Relaxed structures: amorphous Ga50Hf50 oxide

A learned potential made each cell by melting and quenching, and DFT then relaxed it at 0 K.

A cell of the glass, with its volume free (Ga18Hf18O63), relaxed in r2SCAN+rVV10:
99
Lattice="10.7798 0 0 0 10.7798 0 0 0 10.7798" pbc="T T T"
O 7.014 6.47 0.129
O 3.252 9.641 0.106
Hf 10.667 4.539 0.221
O 0.46 6.886 0.291
O 5.636 0.653 0.357
O 7.015 3.087 0.478
O 3.487 6.434 0.572
Ga 10.283 0.932 0.725
O 2.07 4.331 0.89
Ga 7.083 10.613 0.947
O 10.754 2.698 1.008
O 3.352 1.152 1.241
Hf 5.256 2.479 1.284
Hf 7.529 4.974 1.261
O 8.676 0.615 1.536
O 0.981 0.424 1.745
O 5.437 4.598 1.733
O 9.709 5.486 1.783
Ga 2.56 10.157 1.776
Hf 1.816 2.385 1.89
Hf 3.6 5.274 2.262
Hf 0.206 7.153 2.324
O 1.811 8.544 2.441
O 9.771 8.627 2.486
O 3.692 3.091 2.676
O 6.998 9.803 2.676
Ga 8.896 10.097 2.879
O 7.279 6.087 2.993
O 6.086 1.732 3.14
O 8.535 3.592 3.125
O 4.406 6.989 3.239
O 3.883 9.828 3.204
O 1.95 6.22 3.419
O 1.093 2.636 3.635
Ga 8.755 5.278 3.876
Ga 7.818 2.192 4.019
Hf 2.918 8.179 4.121
Hf 5.669 10.003 4.148
O 9.169 0.633 4.157
O 10.229 6.323 4.161
O 3.948 4.782 4.373
Hf 5.842 6.064 4.437
Hf 4.709 2.785 4.536
O 6.285 3.968 4.608
Ga 2.406 5.487 5.133
O 5.927 8.148 5.062
O 0.979 8.393 5.188
O 5.02 0.802 5.304
Ga 1.274 2.617 5.401
O 7.859 5.731 5.496
O 7.142 10.405 5.581
O 3.06 2.31 5.681
Ga 10.26 7.334 5.678
O 8.942 8.621 5.738
O 3.372 9.494 5.817
Ga 9.027 10.541 5.758
O 7.623 2.207 5.889
O 1.253 4.457 5.997
O 3.168 6.949 5.994
Ga 3.456 0.582 6.408
O 5.353 5.479 6.405
Ga 7.203 8.481 6.463
Hf 7.05 4.206 6.617
Ga 1.658 9.32 6.64
O 1.589 0.409 6.685
O 10.777 2.422 6.675
O 5.362 2.792 6.957
Hf 6.466 0.925 7.151
O 10.619 6.444 7.254
O 9.592 0.048 7.42
Hf 10.68 4.281 7.608
Hf 4.443 6.719 7.62
O 6.635 7.153 7.616
O 8.756 4.124 7.664
O 7.115 9.741 7.948
O 4.531 0.452 7.996
Hf 0.388 1.144 8.302
O 0.912 9.105 8.264
Ga 4.848 3.542 8.588
O 3.73 5.007 8.574
O 7.446 1.635 8.712
O 6.464 4.4 8.683
O 2.539 7.19 8.985
Hf 0.294 7.405 9.029
O 9.156 8.099 9.017
Ga 8.747 10.022 8.957
O 0.006 2.958 9.156
O 0.837 5.263 9.244
O 5.032 7.946 9.272
O 2.05 1.072 9.385
Ga 7.78 3.293 9.439
Hf 7.096 7.77 9.506
O 10.075 0.24 9.849
Hf 3.839 0.644 9.933
Ga 2.576 5.45 9.991
O 4.345 2.674 10.125
O 8.833 4.526 10.346
Ga 3.564 7.972 10.352
O 7.626 9.464 10.479

A cell of the glass, with its volume free (Ga18Hf18O63), relaxed in r2SCAN+rVV10:
99
Lattice="10.7443 0 0 0 10.7443 0 0 0 10.7443" pbc="T T T"
Hf 7.489 0.417 0.045
O 9.633 0.35 0.288
Ga 1.284 4.849 0.255
O 4.205 8.484 0.398
Ga 4.577 0.67 0.714
O 3.541 2.29 0.72
O 8.186 6.529 0.697
Ga 2.445 9.023 0.799
O 0.481 3.241 0.875
Hf 1.703 1.47 1.037
Hf 4.157 6.538 1.129
O 6.193 1.534 1.176
O 9.992 8.371 1.255
O 8.579 2.429 1.404
O 1.377 10.219 1.726
O 0.155 5.52 1.906
Hf 10.13 10.312 2.041
O 2.845 4.964 2.105
Ga 9.437 6.673 2.114
O 7.865 10.567 2.125
O 5.415 5.408 2.319
O 2.987 7.807 2.373
O 4.302 10.559 2.423
Hf 9.851 3.587 2.517
O 0.183 1.494 2.629
Hf 7.256 1.742 2.903
O 8.384 4.997 2.89
O 5.893 8.046 3.234
O 2.782 2.169 3.255
Ga 4.19 8.85 3.296
Hf 4.254 4.03 3.392
Ga 1.546 5.384 3.446
O 5.392 2.346 3.518
O 8.431 7.493 3.46
Hf 6.875 6.08 3.696
Hf 7.516 9.279 3.733
Ga 4.166 0.976 3.927
O 0.565 3.831 3.902
O 9.481 9.897 3.92
O 8.814 2.574 4.104
Ga 1.231 2.086 4.31
O 0.951 6.874 4.277
O 6.865 0.415 4.414
O 5.805 4.618 4.676
O 3.037 4.841 4.776
O 1.05 0.232 4.882
O 4.096 9.839 4.884
Ga 10.17 10.365 5.549
O 3.54 1.404 5.701
O 7.392 6.247 5.701
O 4.508 7.207 5.692
O 7.224 8.978 5.728
Ga 9.59 2.687 5.873
Ga 2.473 10.507 5.971
Hf 0.769 7.371 6.111
Ga 7.211 0.788 6.218
O 0.702 2.51 6.169
Ga 3.649 5.725 6.332
O 9.057 0.887 6.363
O 9.955 8.755 6.391
O 6.368 2.468 6.523
O 2.038 8.822 6.482
Hf 5.232 8.807 6.545
Hf 6.621 4.516 6.594
O 8.638 3.892 6.796
O 9.959 6.216 6.758
Hf 8.309 7.589 6.957
O 5.75 0.058 7.091
Ga 4.784 1.673 7.074
O 4.78 4.717 7.339
O 2.091 6.267 7.336
O 1.948 0.371 7.709
O 6.508 8.027 7.939
Hf 1.568 2.351 8.199
O 7.428 5.449 8.346
O 4.136 8.999 8.299
O 3.734 2.175 8.442
Hf 9.548 5.05 8.384
O 10.514 3.248 8.504
O 9.152 7.373 8.809
Ga 2.614 9.911 8.907
Ga 1.808 6.784 9.109
O 8.079 1.582 9.331
O 2.226 3.84 9.537
O 0.332 5.785 9.638
Hf 5.665 8.635 9.709
O 1.673 8.532 9.775
O 0.905 1.451 9.885
Ga 3.958 3.322 9.898
O 5.591 10.644 10.096
Hf 9.694 2.33 10.182
O 8.84 4.23 10.192
Hf 7.038 5.192 10.3
O 5.518 4.003 10.389
O 7.558 9.157 10.354
O 5.697 6.722 10.474
Ga 8.946 7.966 10.488
O 2.729 6.112 10.579
O 2.927 10.72 10.614

A cell of the glass, with its volume free (Ga18Hf18O63), relaxed in r2SCAN+rVV10:
99
Lattice="10.801 0 0 0 10.801 0 0 0 10.801" pbc="T T T"
O 2.119 5.922 0.264
O 4.792 6.53 0.297
O 3.627 1.093 0.568
Hf 2.796 7.824 0.703
O 2.509 3.443 0.774
O 6.416 0.263 0.961
O 0.886 0.675 0.996
O 5.091 3.689 1.046
O 7.932 4.805 1.073
Ga 0.735 5 1.169
O 8.566 1.615 1.342
Ga 10.383 2.055 1.371
O 4.345 9.121 1.355
O 9.9 9.668 1.5
Ga 7.901 9.945 1.548
Ga 8.046 6.687 1.572
O 7.092 8.304 1.761
Hf 3.734 2.457 2.139
O 10.658 3.667 2.154
O 1.67 8.521 2.344
Hf 6.546 4.182 2.383
Hf 5.302 7.705 2.479
O 3.543 6.804 2.566
O 9.302 6.94 2.802
Hf 0.592 10.207 2.774
O 6.403 6.034 2.865
O 1.173 5.564 2.953
O 10.355 1.167 3.261
O 3.81 0.763 3.366
O 8.073 10.108 3.431
Ga 2.002 7.081 3.532
O 2.195 2.691 3.575
O 5.021 3.33 3.599
O 7.634 3.146 3.777
Ga 0.786 3.92 3.754
Hf 8.46 1.239 3.877
Ga 8.763 8.323 3.853
O 5.476 8.786 4.142
O 10.426 9.064 4.173
Ga 5.039 10.572 4.234
O 6.397 0.972 4.557
O 1.648 10.526 4.625
Ga 2.593 1.288 4.78
Ga 6.124 2.766 4.985
O 2.067 7.482 5.296
O 7.683 7.808 5.258
O 0.136 3.941 5.386
O 8.818 1.797 5.783
Hf 0.665 9.12 5.895
Ga 9.27 3.684 6.007
O 7.945 4.908 6.047
O 4.476 10.163 5.995
Hf 6.097 8.694 6.228
O 3.46 1.813 6.341
O 3.267 4.817 6.283
O 10.107 7.574 6.461
Ga 8.443 6.605 6.583
O 5.971 2.637 6.837
O 10.645 10.621 6.756
Hf 2.842 6.562 7.043
O 6.712 10.303 7.15
O 4.667 7.581 7.157
Hf 5.108 0.701 7.399
Ga 9.719 1.198 7.394
Ga 3.275 3.381 7.359
O 9.906 3.057 7.705
O 1.649 8.402 7.653
O 7.241 7.61 7.786
O 1.184 5.824 8.075
Ga 10.725 7.194 8.183
O 9.385 5.71 8.262
Ga 6.145 3.552 8.466
O 1.926 3.097 8.608
O 3.69 0.122 8.797
O 3.703 5.925 8.838
Hf 0.231 4.168 8.881
Ga 2.318 9.549 8.936
O 4.374 3.344 8.963
O 6.381 5.329 8.959
O 9.307 0.777 9.13
Hf 5.355 7.156 9.108
O 9.846 8.508 9.131
O 1.136 0.218 9.184
O 5.99 0.989 9.283
Ga 7.944 8.538 9.336
O 7.635 3.157 9.529
O 6.115 8.959 9.669
O 3.7 8.545 9.755
Hf 8.265 5.137 9.887
Hf 2.011 1.707 10.2
Hf 7.7 1.23 10.292
Hf 10.46 10.06 10.337
O 0.206 2.685 10.393
Hf 3.81 4.81 10.543
O 10.311 5.178 10.54
O 7.877 7.001 10.47
O 1.311 8.837 10.519
O 8.322 9.987 10.497
Hf 4.894 10.363 10.56

A cell of the glass, with its volume free (Ga18Hf18O63), relaxed in r2SCAN+rVV10:
99
Lattice="10.6009 0 0 0 10.6009 0 0 0 10.6009" pbc="T T T"
O 8.11 2.37 0.049
O 6.053 6.328 0.176
Ga 2.514 9.467 0.377
Ga 6.391 1.813 0.541
Ga 1.066 6.418 0.619
O 8.016 7.991 0.647
Ga 6.085 8.248 0.619
O 4.136 8.297 0.668
O 6.019 3.61 0.833
O 8.454 5.078 0.834
Ga 1.887 1.988 0.865
O 0.051 2.186 0.871
Hf 9.871 8.899 0.874
O 2.718 0.397 1.439
O 1.529 8.165 1.362
O 3.623 5.945 1.482
O 0.683 4.885 1.55
Hf 9.417 3.547 1.794
O 5.749 1.007 2.1
Hf 4.522 4.221 2.067
Hf 7.834 6.546 2.093
O 2.789 2.847 2.287
O 9.817 10.243 2.346
O 9.646 7.44 2.501
O 6.319 8.01 2.5
O 8 2.503 2.615
Hf 3.292 7.61 2.573
O 6.109 5.379 2.872
Hf 3.86 0.954 3.046
O 4.01 9.525 3.079
Hf 1.563 4.63 3.414
O 1.687 6.667 3.382
O 10.542 3.301 3.534
O 8.587 5.14 3.498
O 5.005 2.781 3.781
O 3.537 4.868 3.791
O 7.422 10.132 3.819
Hf 6.965 1.609 3.938
Ga 0.01 7.253 4.116
Hf 5.725 9.052 4.103
O 4.363 7.384 4.24
Hf 9.402 10.024 4.216
O 0.684 9.02 4.446
Ga 6.855 5.046 4.491
O 2.554 0.647 4.639
O 5.248 0.457 4.762
O 8.856 1.236 4.943
Ga 9.407 4.092 4.861
O 0.223 5.502 4.945
O 9.031 8.083 4.997
O 7.376 3.359 5.179
Ga 4.179 3.795 5.201
O 2.207 3.549 5.349
Ga 1.799 9.688 5.699
Ga 1.838 1.855 5.831
O 5.343 5.169 5.847
O 6.237 8.035 5.837
O 7.852 5.645 6.089
Hf 4.421 7.054 6.193
Ga 7.952 7.509 6.334
O 0.554 0.692 6.367
O 3.256 8.754 6.366
Ga 4.718 0.93 6.481
O 10.128 3.44 6.473
O 2.479 6.277 6.477
O 4.885 2.812 6.751
Hf 1.066 4.821 6.832
Hf 9.137 1.524 6.964
O 8.445 10.311 7.25
O 2.971 1.206 7.294
Hf 6.807 4.144 7.255
O 0.998 9.151 7.502
O 5.579 10.35 7.467
O 7.578 2.445 7.72
O 0.254 6.314 7.869
O 2.354 3.964 8.018
Hf 2.135 7.609 8.019
O 8.211 7.768 8.146
O 4.234 7.079 8.258
Hf 1.361 0.32 8.511
O 10.314 1.505 8.663
O 8.053 5.044 8.744
Ga 7.802 9.521 8.745
O 5.444 4.475 8.801
Hf 3.816 2.924 8.855
Ga 9.291 6.452 8.903
Ga 4.813 10.29 9.091
O 3.065 9.618 9.159
O 2.324 1.769 9.707
O 5.094 1.437 9.784
O 2.244 6.594 9.795
O 6.243 9.39 9.795
Hf 4.193 5.973 9.993
O 8.793 10.174 10.212
Ga 9.514 1.254 10.296
Ga 7.007 4.693 10.268
O 10.228 7.138 10.319
O 0.756 10.034 10.284
O 3.637 4.058 10.534

A cell of the glass, with its volume free (Ga18Hf18O63), relaxed in r2SCAN+rVV10:
99
Lattice="10.5724 0 0 0 10.5724 0 0 0 10.5724" pbc="T T T"
Hf 1.054 5.768 0.17
Ga 0.022 0.448 0.316
Hf 4.625 3.871 0.334
O 6.463 4.626 0.314
Hf 7.732 7.62 0.251
Ga 4.317 0.873 0.462
O 5.729 2.072 0.459
O 0.822 2.038 0.819
O 1.079 7.803 0.779
O 2.777 0.073 1.056
Hf 7.209 0.655 1.132
O 8.34 2.408 1.094
O 3.774 8.122 1.191
O 9.181 7.631 1.691
O 5.321 10.552 1.806
O 3.28 2.752 1.916
O 8.831 4.847 1.872
O 4.154 5.218 1.884
O 6.546 7.351 1.979
O 0.402 10.381 2.039
O 1.141 5.138 2.093
Hf 1.948 1.264 2.469
Ga 0.415 8.553 2.459
O 7.772 9.845 2.532
Hf 4.625 7.143 2.607
Ga 7.923 3.427 2.713
O 7.021 1.819 3.102
Hf 2.722 4.373 3.279
Ga 10.18 5.056 3.268
Hf 8.022 7.683 3.428
Ga 4.75 10.397 3.485
O 1.262 2.722 3.66
O 1.852 8.261 3.744
O 3.038 0.339 3.961
O 6.725 4.211 4.005
O 9.932 8.361 3.99
Ga 7.607 0.232 4.125
O 9.278 3.532 4.133
O 3.705 5.99 4.168
O 4.613 8.686 4.218
O 8.841 6.011 4.316
O 6.283 6.782 4.502
O 9.351 0.569 4.588
Ga 10.331 2.106 4.613
O 4.266 3.443 4.614
O 1.01 5.365 4.566
Ga 5.921 2.456 4.656
Ga 5.259 5.17 4.747
O 5.834 0.542 4.842
Ga 0.92 7.175 5.013
O 7.698 9.03 5.081
Hf 2.832 9.481 5.528
Ga 9.725 9.462 5.577
Hf 8.103 4.696 5.71
O 0.93 10.081 5.817
O 7.426 2.635 5.92
Hf 5.939 8.211 5.949
O 0.484 2.282 6.24
O 2.332 7.611 6.243
O 10.184 7.754 6.422
O 5.808 4.681 6.494
O 4.484 9.341 6.814
O 9.838 4.815 6.931
O 7.76 6.25 7.009
O 2.716 0.466 7.099
O 4.884 2.254 7.171
Ga 0.809 3.866 7.151
Ga 4.187 3.955 7.208
O 2.517 4.761 7.151
O 9.454 10.509 7.278
O 5.12 6.933 7.395
Hf 0.792 0.685 7.553
Ga 6.77 2.348 7.615
O 6.881 8.811 7.658
Ga 2.542 6.634 7.762
Hf 9.56 6.724 7.989
Ga 4.067 0.976 8.213
O 6.639 0.821 8.529
O 0.959 2.557 8.52
Hf 6.41 5.575 8.515
O 7.557 3.717 8.562
O 0.902 6.423 8.7
Hf 8.122 10.034 8.684
Hf 5.198 8.559 8.812
O 4.743 4.479 8.919
O 3.219 7.792 9.051
O 9.068 8.286 9.25
O 4.196 10.208 9.531
O 1.04 10.315 9.456
O 8.28 5.992 9.615
O 3.491 2.132 9.726
O 5.964 7.041 9.841
Ga 1.772 2.903 10.105
O 10.355 4.429 10.162
O 6.814 9.417 10.33
O 8.873 0.348 10.377
O 2.565 4.572 10.357
Hf 8.403 4.058 10.502
Hf 2.464 8.984 10.513

A cell of the glass, with its volume free (Ga18Hf18O63), relaxed in r2SCAN+rVV10:
99
Lattice="10.5953 0 0 0 10.5953 0 0 0 10.5953" pbc="T T T"
Ga 0.37 2.678 0.186
O 10.401 9.072 0.2
O 4.794 1.572 0.263
Ga 7.446 5.467 0.286
O 2.417 8.869 0.29
O 0.06 0.916 0.447
Ga 2.446 5.3 0.484
O 6.963 7.287 0.664
O 2.663 0.663 1.104
O 3.881 3.844 1.141
O 4.709 9.079 1.34
O 7.774 9.595 1.318
O 8.325 1.506 1.424
O 8.789 4.598 1.372
Hf 1.072 10.026 1.549
O 6.336 4.839 1.776
Ga 3.274 7.834 1.802
O 0.512 3.348 2.05
Hf 3.894 1.859 2.22
O 2.704 6.031 2.173
Hf 7.515 3.171 2.34
Ga 4.602 5.239 2.266
Hf 6.396 8.346 2.263
O 10.284 6.819 2.434
Ga 8.249 0.113 2.776
O 5.8 2.226 2.785
Hf 10.066 4.966 2.845
O 4.829 7.15 2.947
O 2.006 8.765 2.911
O 9.869 9.675 3.08
O 1.197 0.58 3.356
Ga 1.034 2.361 3.58
O 2.774 2.927 3.574
Ga 9.493 7.916 3.592
O 4.125 0.518 3.688
O 6.682 9.842 3.727
O 7.691 7.553 3.816
O 8.482 4.073 3.885
O 7.97 1.408 4.096
O 4.748 4.841 4.057
Hf 5.762 0.979 4.616
Hf 1.274 9.593 4.678
O 10.405 5.353 4.909
Hf 4.099 6.562 4.9
O 10.548 2.568 5.021
Ga 3.622 3.689 5.027
O 2.462 5.319 5.126
O 10.491 8.024 5.257
Ga 9.244 1.202 5.445
O 5.392 2.749 5.424
Ga 6.988 8.463 5.359
O 2.534 7.937 5.495
O 5.17 8.214 5.498
Ga 9.3 3.936 5.629
O 10.306 10.41 5.881
Hf 1.089 6.358 6.096
O 2.345 10.458 6.154
O 7.798 9.937 6.344
O 5.268 0.066 6.466
O 8.486 2.403 6.569
O 7.981 7.393 6.642
O 3.33 3.003 6.727
O 4.566 5.772 6.664
Hf 3.852 9.165 6.856
Hf 9.479 8.861 7.112
Ga 5.203 3.353 7.198
O 9.242 4.725 7.343
O 6.783 4.332 7.423
O 1.4 5.013 7.637
Ga 7.679 5.933 7.743
Ga 1.643 0.466 7.787
O 10.581 7.194 7.856
Hf 6.67 0.094 8.003
O 2.724 7.696 8.093
O 6.084 1.999 8.227
Ga 2.371 3.503 8.224
O 5.194 8.408 8.217
O 0.385 9.742 8.279
O 1.299 2.038 8.527
Hf 8.018 3.025 8.485
Hf 4.347 6.438 8.54
O 3.24 10.358 8.596
O 8.343 1.024 8.898
O 4.18 4.125 8.858
O 8.237 9.072 8.887
Hf 10.475 5.204 9.04
O 6.3 6.399 9.012
Hf 1.167 8.175 9.415
O 8.643 5.946 9.462
O 9.685 3.399 9.647
Ga 6.695 8.172 9.593
O 6.066 10.044 9.823
O 1.571 3.974 10.106
O 6.894 3.688 10.186
Ga 5.086 3.313 10.306
O 0.945 6.4 10.314
Hf 4.083 10.329 10.43
O 3.832 6.4 10.486
Hf 8.916 10.494 10.492
